Relaxed structures: P63/mmc Ti2InN(0001) on P-6m2 MoC(10-11)

8 cells of Ti2InN(0001) on 6 of MoC(10-11), with [1-540] along [11-2-3]; the film is strained by +2.4% and −1.0% in the plane and −0.4% along its normal. The learned potential PET-MAD placed the film on the substrate, for up to three pairs of terminations. DFT then relaxed up to 6 Å on each side of the interface, with the rest of the substrate held and the rest of the film rigid, and the same atoms of each slab alone.

The interface (42 C, 16 In, 42 Mo, 16 N and 32 Ti atoms), relaxed in r2SCAN+rVV10:
148
Lattice="-2.9088 7.5621 0 -7.2719 -3.781 0 0 0 38.4" pbc="T T F"
C -7.274 -0.964 6.664
C -4.365 -0.964 6.664
C -8.728 2.817 6.664
C -5.819 2.817 6.664
C -2.91 2.817 6.664
C -4.365 6.598 6.664
Mo -5.816 -2.491 6.907
Mo -7.27 1.29 6.907
Mo -4.362 1.29 6.907
Mo -1.453 1.29 6.907
Mo -5.816 5.071 6.907
Mo -2.907 5.071 6.907
C -7.273 -3.026 8.475
C -8.728 0.755 8.475
C -5.819 0.755 8.475
C -2.91 0.755 8.475
C -7.273 4.536 8.475
C -4.364 4.536 8.475
Mo -7.274 -0.86 8.751
Mo -4.365 -0.86 8.751
Mo -8.728 2.921 8.751
Mo -5.819 2.921 8.751
Mo -2.91 2.921 8.751
Mo -4.365 6.702 8.751
C -5.82 -1.358 10.333
C -2.911 -1.358 10.333
C -7.274 2.423 10.333
C -4.365 2.423 10.333
C -1.457 2.423 10.333
C -2.911 6.204 10.333
Mo -7.273 -2.951 10.642
Mo -8.727 0.83 10.642
Mo -5.818 0.83 10.642
Mo -2.91 0.83 10.642
Mo -7.273 4.611 10.642
Mo -4.364 4.611 10.642
C -7.272 0.357 12.199
C -4.363 0.357 12.199
C -1.454 0.357 12.199
C -8.726 4.138 12.199
C -5.818 4.138 12.199
C -2.909 4.138 12.199
Mo -5.817 -1.254 12.512
Mo -2.909 -1.254 12.512
Mo -7.272 2.527 12.512
Mo -4.363 2.527 12.512
Mo -1.454 2.527 12.512
Mo -2.909 6.308 12.512
C -7.275 -1.748 14.093
C -4.364 -1.748 14.094
C -8.729 2.035 14.082
C -5.82 2.033 14.08
C -2.91 2.032 14.079
C -4.365 5.815 14.081
Mo -7.272 0.424 14.382
Mo -4.362 0.42 14.383
Mo -1.453 0.421 14.382
Mo -8.729 4.206 14.384
Mo -5.825 4.206 14.379
Mo -2.913 4.207 14.376
C -5.824 -0.077 15.933
C -2.913 -0.082 15.924
C -7.282 3.723 15.945
C -4.373 3.718 15.928
C -1.46 3.711 15.927
C -2.908 7.494 15.945
Mo -7.277 -1.683 16.299
Mo -4.38 -1.694 16.303
Mo -8.72 2.108 16.264
Mo -5.806 2.114 16.262
Mo -2.896 2.11 16.272
Mo -4.372 5.872 16.277
C -7.244 1.62 17.874
C -1.439 1.643 17.928
C -4.327 1.65 17.885
C -2.92 5.364 17.887
Mo -8.687 0.027 18.042
Mo -5.783 0.034 18.041
Mo -2.933 0 18.041
C -5.844 5.372 17.976
C -5.842 -2.181 18.143
Mo -7.292 3.749 18.111
Mo -4.357 3.793 18.069
Mo -2.98 7.511 18.092
Ti -7.835 -1.49 20.059
Ti -6.865 1.474 20.092
Ti -3.734 1.855 20.062
Ti -4.775 -1.048 20.188
Ti -2.696 4.787 20.173
Ti -1.716 -0.468 20.346
Ti -8.821 3.87 20.324
Ti -5.753 4.308 20.287
N -8.207 0.312 21.296
N -5.108 0.783 21.307
N -2.013 1.28 21.308
N -6.198 -2 21.386
N -3.102 -1.551 21.424
N -7.087 3.147 21.426
N -4.002 3.606 21.357
N -2.901 6.477 21.441
Ti -6.511 -0.28 22.392
Ti -3.434 0.195 22.438
Ti -8.472 2.031 22.424
Ti -5.379 2.502 22.407
Ti -2.3 2.993 22.384
Ti -0.326 0.682 22.467
Ti -7.394 4.905 22.485
Ti -4.282 5.347 22.465
In -7.905 -1.388 24.814
In -4.814 -0.915 24.814
In -1.724 -0.442 24.814
In -6.814 1.448 24.814
In -3.724 1.921 24.814
In -8.814 3.812 24.814
In -5.723 4.284 24.814
In -2.633 4.757 24.814
Ti -6.513 -0.293 27.166
Ti -3.422 0.18 27.166
Ti -0.331 0.653 27.166
Ti -8.512 2.071 27.166
Ti -5.422 2.543 27.166
Ti -2.331 3.016 27.166
Ti -7.422 4.906 27.166
Ti -4.331 5.379 27.166
N -6.207 -2.029 28.256
N -3.116 -1.556 28.256
N -8.207 0.334 28.256
N -5.116 0.807 28.256
N -2.025 1.279 28.256
N -7.116 3.17 28.256
N -4.025 3.642 28.256
N -2.934 6.478 28.256
Ti -7.9 -1.403 29.353
Ti -4.809 -0.931 29.353
Ti -1.719 -0.458 29.353
Ti -6.809 1.432 29.353
Ti -3.719 1.905 29.353
Ti -8.809 3.795 29.353
Ti -5.718 4.268 29.353
Ti -2.628 4.741 29.353
In -6.509 -0.312 31.802
In -3.418 0.161 31.802
In -0.328 0.633 31.802
In -8.509 2.051 31.802
In -5.418 2.524 31.802
In -2.328 2.996 31.802
In -7.418 4.887 31.802
In -4.328 5.359 31.802

The strained slab of P63/mmc Ti2InN(0001) alone (16 In, 16 N and 32 Ti atoms), relaxed in r2SCAN+rVV10:
64
Lattice="-2.9088 7.5621 0 -7.2719 -3.781 0 0 0 25.6" pbc="T T F"
Ti -7.908 -1.377 6.999
Ti -4.818 -0.904 6.999
Ti -1.727 -0.432 6.999
Ti -6.817 1.459 6.999
Ti -3.727 1.932 6.999
Ti -8.817 3.822 6.999
Ti -5.726 4.295 6.999
Ti -2.636 4.767 6.999
N -6.196 -2.01 8.084
N -3.105 -1.538 8.084
N -8.196 0.353 8.084
N -5.105 0.826 8.084
N -2.014 1.298 8.084
N -7.105 3.189 8.084
N -4.014 3.661 8.084
N -2.924 6.497 8.084
Ti -6.492 -0.278 9.182
Ti -3.401 0.195 9.182
Ti -0.311 0.667 9.182
Ti -8.492 2.085 9.182
Ti -5.401 2.558 9.182
Ti -2.311 3.03 9.182
Ti -7.401 4.921 9.182
Ti -4.31 5.394 9.182
In -7.902 -1.367 11.565
In -4.812 -0.895 11.565
In -1.721 -0.422 11.565
In -6.811 1.469 11.565
In -3.721 1.941 11.565
In -8.811 3.832 11.565
In -5.721 4.304 11.565
In -2.63 4.777 11.565
Ti -6.51 -0.272 13.916
Ti -3.419 0.2 13.916
Ti -0.329 0.673 13.916
Ti -8.509 2.091 13.916
Ti -5.419 2.564 13.916
Ti -2.328 3.036 13.916
Ti -7.419 4.927 13.916
Ti -4.328 5.399 13.916
N -6.204 -2.009 15.006
N -3.113 -1.536 15.006
N -8.204 0.354 15.006
N -5.113 0.827 15.006
N -2.022 1.3 15.006
N -7.113 3.19 15.006
N -4.022 3.663 15.006
N -2.931 6.499 15.006
Ti -7.897 -1.383 16.104
Ti -4.807 -0.911 16.104
Ti -1.716 -0.438 16.104
Ti -6.806 1.453 16.104
Ti -3.716 1.925 16.104
Ti -8.806 3.816 16.104
Ti -5.716 4.288 16.104
Ti -2.625 4.761 16.104
In -6.506 -0.292 18.552
In -3.416 0.181 18.552
In -0.325 0.653 18.552
In -8.506 2.071 18.552
In -5.415 2.544 18.552
In -2.325 3.017 18.552
In -7.415 4.907 18.552
In -4.325 5.38 18.552
